Relaxed crystal structures

NaInSnSe4 (I-4), relaxed in r2SCAN+rVV10:
{"group": "I-4", "cell": {"a": 6.667, "c": 9.658}, "sites": [["Na", "2a", 0, 0, 0], ["In", "2b", 0, 0, 0.5], ["Sn", "2c", 0, 0.5, 0.25], ["Se", "8g", 0.2276, 0.2366, 0.3571]]}

BaSnB2Se6 (R-3), relaxed in r2SCAN+rVV10:
{"group": "R-3", "cell": {"a": 6.47, "c": 22.937}, "sites": [["Ba", "3a", 0, 0, 0], ["Sn", "3b", 0, 0, 0.5], ["B", "6c", 0, 0, 0.2308], ["Se", "18f", 0.2899, -0.0183, 0.2364]]}

CsSnBSe3 (R3), relaxed in r2SCAN+rVV10:
{"group": "R3", "cell": {"a": 7.02, "c": 13.17}, "sites": [["B", "3a", 0, 0, 0], ["Cs", "3a", 0, 0, 0.2663], ["Sn", "3a", 0, 0, 0.5639], ["Se", "9b", 0.3166, 0.1217, 0.0266]]}

CsSnBSe3 (Pm), relaxed in r2SCAN+rVV10:
{"group": "Pm", "cell": {"a": 5.768, "b": 7.171, "c": 5.4, "beta": 112.57}, "sites": [["Sn", "1a", 0, 0, 0], ["Se", "2c", 0.2505, 0.236, 0.7924], ["B", "1a", 0.366, 0, 0.7004], ["Se", "1a", 0.6007, 0, 0.5176], ["Cs", "1b", 0.6284, 0.5, 0.4277]]}

CsSnVSe4 (P21), relaxed in r2SCAN+rVV10:
{"group": "P2_1", "cell": {"a": 6.803, "b": 7.195, "c": 9.645, "beta": 108.96}, "sites": [["Cs", "2a", 0.711, 0.75, 0.9235], ["Sn", "2a", 0.2661, 0.3388, 0.5569], ["V", "2a", 0.18, 0.7393, 0.312], ["Se", "2a", -0.0151, 0.0002, 0.2795], ["Se", "2a", -0.0307, 0.4906, 0.2735], ["Se", "2a", 0.3925, 0.7135, 0.5521], ["Se", "2a", 0.3953, 0.7495, 0.1735]]}

RbSnVSe4 (P21), relaxed in r2SCAN+rVV10:
{"group": "P2_1", "cell": {"a": 6.893, "b": 7.094, "c": 9.118, "beta": 108.01}, "sites": [["Rb", "2a", 0.7182, 0.75, 0.9247], ["Sn", "2a", 0.2727, 0.3347, 0.564], ["V", "2a", 0.1854, 0.7405, 0.3046], ["Se", "2a", -0.0113, 0.001, 0.2703], ["Se", "2a", -0.0222, 0.4898, 0.2671], ["Se", "2a", 0.3931, 0.717, 0.5571], ["Se", "2a", 0.3983, 0.75, 0.1559]]}

CsSnVSe4 (P-1), relaxed in r2SCAN+rVV10:
{"group": "P-1", "cell": {"a": 6.943, "b": 7.226, "c": 9.518, "alpha": 87.44, "beta": 108.14, "gamma": 92.52}, "sites": [["Cs", "2i", 0.7239, 0.7523, 0.927], ["Sn", "2i", 0.2808, 0.345, 0.5717], ["V", "2i", 0.1854, 0.7425, 0.3126], ["Se", "2i", -0.017, -0.0217, 0.2876], ["Se", "2i", -0.0106, 0.4757, 0.2817], ["Se", "2i", 0.4014, 0.7258, 0.5533], ["Se", "2i", 0.3869, 0.751, 0.1629]]}

CsSnAsSe4 (P-1), relaxed in r2SCAN+rVV10:
{"group": "P-1", "cell": {"a": 6.74, "b": 7.013, "c": 10.696, "alpha": 86.64, "beta": 116.39, "gamma": 93.14}, "sites": [["Cs", "2i", 0.6294, 0.7983, 0.9122], ["Sn", "2i", 0.2608, 0.3352, 0.552], ["As", "2i", 0.1393, 0.7616, 0.294], ["Se", "2i", -0.0078, 0.0565, 0.2396], ["Se", "2i", -0.1233, 0.5108, 0.2464], ["Se", "2i", 0.3754, 0.7261, 0.5368], ["Se", "2i", 0.3703, 0.6942, 0.1904]]}

CsNaSn2Se5 (Cc), relaxed in r2SCAN+rVV10:
{"group": "Cc", "cell": {"a": 11.578, "b": 8.295, "c": 12.13, "beta": 107.55}, "sites": [["Cs", "4a", 0.247, 0.809, 0.2], ["Na", "4a", 0.7165, 0.2243, 0.8471], ["Sn", "4a", 0.8913, 0.8626, 0.0743], ["Sn", "4a", 0.0844, 0.1567, 0.9597], ["Se", "4a", 1.013, 0.1505, 0.1414], ["Se", "4a", -0.0072, 0.8581, 0.9132], ["Se", "4a", 0.6769, 0.9705, 0.0157], ["Se", "4a", 0.299, 0.0575, 0.9863], ["Se", "4a", -0.0474, 0.7011, 0.269]]}

CsNaSn2Se5 (C2), relaxed in r2SCAN+rVV10:
{"group": "C2", "cell": {"a": 11.998, "b": 8.049, "c": 11.886, "beta": 107.55}, "sites": [["Cs", "4c", 0.2657, 0.82, 0.9294], ["Na", "4c", 0.704, 0.1595, 0.5589], ["Sn", "4c", 0.9084, 0.8265, 0.8005], ["Sn", "4c", 0.0982, 0.1303, 0.6815], ["Se", "4c", 0.0159, 0.1233, 0.8584], ["Se", "4c", 0.9955, 0.8253, 0.6285], ["Se", "4c", 0.7038, 0.9392, 0.7672], ["Se", "4c", 0.2997, 0.0252, 0.6845], ["Se", "2a", 0, 0.6583, 0], ["Se", "2b", 0, 0.3094, 0.5]]}

CsNaSn2Se5 (P-1), relaxed in r2SCAN+rVV10:
{"group": "P-1", "cell": {"a": 7.269, "b": 7.124, "c": 11.848, "alpha": 110.16, "beta": 99.76, "gamma": 76.36}, "sites": [["Cs", "2i", 0.46, 0.1617, 0.1968], ["Na", "2i", 0.9107, 0.5916, 0.317], ["Sn", "2i", 0.045, 0.7635, 0.0542], ["Sn", "2i", 0.2484, 0.9538, 0.4435], ["Se", "2i", 0.9265, 0.1752, 0.1427], ["Se", "2i", 0.8899, 0.177, 0.4187], ["Se", "2i", 0.7536, 0.6414, 0.0679], ["Se", "2i", 0.391, 0.2741, 0.5131], ["Se", "2i", 0.301, 0.7109, 0.2265]]}

CsNaSn2Se5 (Cc), relaxed in PBEsol:
{"group": "Cc", "cell": {"a": 11.551, "b": 8.367, "c": 11.968, "beta": 107.35}, "sites": [["Cs", "4a", 0.247, 0.8093, 0.2], ["Na", "4a", 0.7212, 0.221, 0.8478], ["Sn", "4a", 0.8918, 0.8642, 0.0751], ["Sn", "4a", 0.0858, 0.1568, 0.9617], ["Se", "4a", 0.0129, 0.1489, 0.1458], ["Se", "4a", -0.0048, 0.8593, 0.9118], ["Se", "4a", 0.6766, 0.9705, 0.0183], ["Se", "4a", 0.3019, 0.0608, 0.9893], ["Se", "4a", -0.044, 0.6998, 0.27]]}
